Relaxed structures: MgZrTeO6

Biaxial strain was applied to MgZrTeO6 in the (11-20) plane. Positive strain is tensile. Indices refer to the conventional cell of the ordered crystal (P312). The atoms and the rest of the lattice relaxed, so that the only stress is the imposed one.

MgZrTeO6 (P312), relaxed in HSE06 (our DFT code):
{"group": "P312", "cell": {"a": 5.258, "c": 4.533}, "sites": [["Mg", "1a", 0, 0, 0], ["O", "6l", 0.3629, 0.024, 0.7315], ["Te", "1f", "2/3", "1/3", 0.5], ["Zr", "1d", "1/3", "2/3", 0.5]]}

MgZrTeO6 (P312), relaxed in PBEsol (our DFT code):
{"group": "P312", "cell": {"a": 5.272, "c": 4.515}, "sites": [["Mg", "1a", 0, 0, 0], ["O", "6l", 0.3604, 0.0215, 0.7348], ["Te", "1f", "2/3", "1/3", 0.5], ["Zr", "1d", "1/3", "2/3", 0.5]]}

MgZrTeO6 (P312), relaxed in r2SCAN (our DFT code):
{"group": "P312", "cell": {"a": 5.271, "c": 4.512}, "sites": [["Mg", "1a", 0, 0, 0], ["O", "6l", 0.3614, 0.0236, 0.7338], ["Te", "1f", "2/3", "1/3", 0.5], ["Zr", "1d", "1/3", "2/3", 0.5]]}

MgZrTeO6 (P312), relaxed in TM (VASP):
{"group": "P312", "cell": {"a": 5.271, "c": 4.485}, "sites": [["Mg", "1a", 0, 0, 0], ["O", "6l", 0.359, 0.0229, 0.7371], ["Te", "1f", "2/3", "1/3", 0.5], ["Zr", "1d", "1/3", "2/3", 0.5]]}

MgZrTeO6 (P312), +1% biaxial strain in the (11-20) plane, relaxed in HSE06 (our DFT code):
{"group": "C2", "cell": {"a": 5.22, "b": 9.199, "c": 4.578, "beta": 90.42}, "sites": [["Mg", "2a", 0, 0.998, 0], ["O", "4c", 0.1507, 0.4879, 0.7298], ["O", "4c", 0.1589, 0.1831, 0.7304], ["O", "4c", 0.1934, 0.8302, 0.7295], ["Te", "2b", 0, 0.334, 0.5], ["Zr", "2b", 0, 0.6655, 0.5]]}

MgZrTeO6 (P312), +1% biaxial strain in the (11-20) plane, relaxed in PBEsol (our DFT code):
{"group": "C2", "cell": {"a": 5.233, "b": 9.222, "c": 4.56, "beta": 90.32}, "sites": [["Mg", "2a", 0, 0.9987, 0], ["O", "4c", 0.1517, 0.4892, 0.733], ["O", "4c", 0.1597, 0.1817, 0.7339], ["O", "4c", 0.1906, 0.8301, 0.7328], ["Te", "2b", 0, 0.3339, 0.5], ["Zr", "2b", 0, 0.6653, 0.5]]}

MgZrTeO6 (P312), +1% biaxial strain in the (11-20) plane, relaxed in r2SCAN (our DFT code):
{"group": "C2", "cell": {"a": 5.232, "b": 9.221, "c": 4.557, "beta": 90.33}, "sites": [["Mg", "2a", 0, 0.9986, 0], ["O", "4c", 0.1517, 0.4881, 0.7321], ["O", "4c", 0.1581, 0.1822, 0.7329], ["O", "4c", 0.1922, 0.8307, 0.7318], ["Te", "2b", 0, 0.3339, 0.5], ["Zr", "2b", 0, 0.6654, 0.5]]}

MgZrTeO6 (P312), +1% biaxial strain in the (11-20) plane, relaxed in TM (VASP):
{"group": "C2", "cell": {"a": 5.231, "b": 9.221, "c": 4.53, "beta": 90.26}, "sites": [["Mg", "2a", 0, 0.9989, 0], ["O", "4c", 0.1535, 0.4884, 0.7353], ["O", "4c", 0.1573, 0.181, 0.7363], ["O", "4c", 0.1904, 0.8315, 0.7352], ["Te", "2b", 0, 0.3339, 0.5], ["Zr", "2b", 0, 0.6653, 0.5]]}

MgZrTeO6 (P312), +2% biaxial strain in the (11-20) plane, relaxed in HSE06 (our DFT code):
{"group": "C2", "cell": {"a": 5.181, "b": 9.29, "c": 4.624, "beta": 90.88}, "sites": [["Mg", "2a", 0, 0.9937, 0], ["O", "4c", 0.1527, 0.488, 0.728], ["O", "4c", 0.161, 0.1854, 0.7291], ["O", "4c", 0.1934, 0.8302, 0.7278], ["Te", "2b", 0, 0.3348, 0.5], ["Zr", "2b", 0, 0.6644, 0.5]]}

MgZrTeO6 (P312), +2% biaxial strain in the (11-20) plane, relaxed in PBEsol (our DFT code):
{"group": "C2", "cell": {"a": 5.194, "b": 9.314, "c": 4.605, "beta": 90.67}, "sites": [["Mg", "2a", 0, 0.9962, 0], ["O", "4c", 0.1532, 0.4891, 0.7312], ["O", "4c", 0.161, 0.1836, 0.7328], ["O", "4c", 0.1903, 0.8298, 0.7311], ["Te", "2b", 0, 0.3346, 0.5], ["Zr", "2b", 0, 0.6642, 0.5]]}

MgZrTeO6 (P312), +2% biaxial strain in the (11-20) plane, relaxed in r2SCAN (our DFT code):
{"group": "C2", "cell": {"a": 5.194, "b": 9.312, "c": 4.602, "beta": 90.69}, "sites": [["Mg", "2a", 0, 0.9958, 0], ["O", "4c", 0.1533, 0.4881, 0.7303], ["O", "4c", 0.1596, 0.1841, 0.7318], ["O", "4c", 0.192, 0.8305, 0.7301], ["Te", "2b", 0, 0.3346, 0.5], ["Zr", "2b", 0, 0.6642, 0.5]]}

MgZrTeO6 (P312), +2% biaxial strain in the (11-20) plane, relaxed in TM (VASP):
{"group": "C2", "cell": {"a": 5.192, "b": 9.313, "c": 4.575, "beta": 90.52}, "sites": [["Mg", "2a", 0, 0.9973, 0], ["O", "4c", 0.1545, 0.4884, 0.7335], ["O", "4c", 0.1581, 0.1826, 0.7354], ["O", "4c", 0.1898, 0.8312, 0.7333], ["Te", "2b", 0, 0.3345, 0.5], ["Zr", "2b", 0, 0.664, 0.5]]}

MgZrTeO6 (P312), +3% biaxial strain in the (11-20) plane, relaxed in HSE06 (our DFT code):
{"group": "C2", "cell": {"a": 5.143, "b": 9.381, "c": 4.67, "beta": 91.86}, "sites": [["Mg", "2a", 0, 0.9788, 0], ["O", "4c", 0.1568, 0.4887, 0.7263], ["O", "4c", 0.1669, 0.1906, 0.7269], ["O", "4c", 0.1949, 0.831, 0.7272], ["Te", "2b", 0, 0.3367, 0.5], ["Zr", "2b", 0, 0.664, 0.5]]}

MgZrTeO6 (P312), +3% biaxial strain in the (11-20) plane, relaxed in PBEsol (our DFT code):
{"group": "C2", "cell": {"a": 5.155, "b": 9.405, "c": 4.651, "beta": 91.12}, "sites": [["Mg", "2a", 0, 0.9899, 0], ["O", "4c", 0.1553, 0.4894, 0.7293], ["O", "4c", 0.1635, 0.1864, 0.7313], ["O", "4c", 0.1903, 0.8299, 0.7297], ["Te", "2b", 0, 0.3356, 0.5], ["Zr", "2b", 0, 0.6632, 0.5]]}

MgZrTeO6 (P312), +3% biaxial strain in the (11-20) plane, relaxed in r2SCAN (our DFT code):
{"group": "C2", "cell": {"a": 5.157, "b": 9.403, "c": 4.648, "beta": 91.15}, "sites": [["Mg", "2a", 0, 0.9892, 0], ["O", "4c", 0.1553, 0.4883, 0.7285], ["O", "4c", 0.1621, 0.187, 0.7302], ["O", "4c", 0.192, 0.8307, 0.7288], ["Te", "2b", 0, 0.3357, 0.5], ["Zr", "2b", 0, 0.6633, 0.5]]}

MgZrTeO6 (P312), +3% biaxial strain in the (11-20) plane, relaxed in TM (VASP):
{"group": "C2", "cell": {"a": 5.154, "b": 9.404, "c": 4.619, "beta": 90.8}, "sites": [["Mg", "2a", 0, 0.9939, 0], ["O", "4c", 0.1557, 0.4884, 0.7317], ["O", "4c", 0.1593, 0.1846, 0.7343], ["O", "4c", 0.1893, 0.831, 0.7317], ["Te", "2b", 0, 0.3352, 0.5], ["Zr", "2b", 0, 0.6628, 0.5]]}

MgZrTeO6 (P312), +3% biaxial strain in the (11-20) plane, other dimensions held, relaxed in HSE06 (our DFT code):
{"group": "C2", "cell": {"a": 5.258, "b": 9.381, "c": 4.669, "beta": 90.0}, "sites": [["Mg", "2a", 0, 0.9854, 0], ["O", "4c", 0.1484, 0.4884, 0.724], ["O", "4c", 0.1612, 0.1886, 0.7244], ["O", "4c", 0.1923, 0.8299, 0.7271], ["Te", "2b", 0, 0.3356, 0.5], ["Zr", "2b", 0, 0.6651, 0.5]]}

MgZrTeO6 (P312), +3% biaxial strain in the (11-20) plane, other dimensions held, relaxed in PBEsol (our DFT code):
{"group": "C2", "cell": {"a": 5.272, "b": 9.405, "c": 4.65, "beta": 90.0}, "sites": [["Mg", "2a", 0, 0.993, 0], ["O", "4c", 0.1493, 0.4893, 0.7274], ["O", "4c", 0.161, 0.1854, 0.7287], ["O", "4c", 0.19, 0.829, 0.7292], ["Te", "2b", 0, 0.3348, 0.5], ["Zr", "2b", 0, 0.6647, 0.5]]}

MgZrTeO6 (P312), +3% biaxial strain in the (11-20) plane, other dimensions held, relaxed in r2SCAN (our DFT code):
{"group": "C2", "cell": {"a": 5.271, "b": 9.403, "c": 4.647, "beta": 90.0}, "sites": [["Mg", "2a", 0, 0.9924, 0], ["O", "4c", 0.1494, 0.4882, 0.7266], ["O", "4c", 0.1596, 0.186, 0.7277], ["O", "4c", 0.1917, 0.8297, 0.7284], ["Te", "2b", 0, 0.3349, 0.5], ["Zr", "2b", 0, 0.6647, 0.5]]}

MgZrTeO6 (P312), +3% biaxial strain in the (11-20) plane, other dimensions held, relaxed in TM (VASP):
{"group": "C2", "cell": {"a": 5.271, "b": 9.404, "c": 4.619, "beta": 90.0}, "sites": [["Mg", "2a", 0, 0.9957, 0], ["O", "4c", 0.1511, 0.4884, 0.7299], ["O", "4c", 0.1583, 0.184, 0.7315], ["O", "4c", 0.1902, 0.8302, 0.7311], ["Te", "2b", 0, 0.3346, 0.5], ["Zr", "2b", 0, 0.6645, 0.5]]}
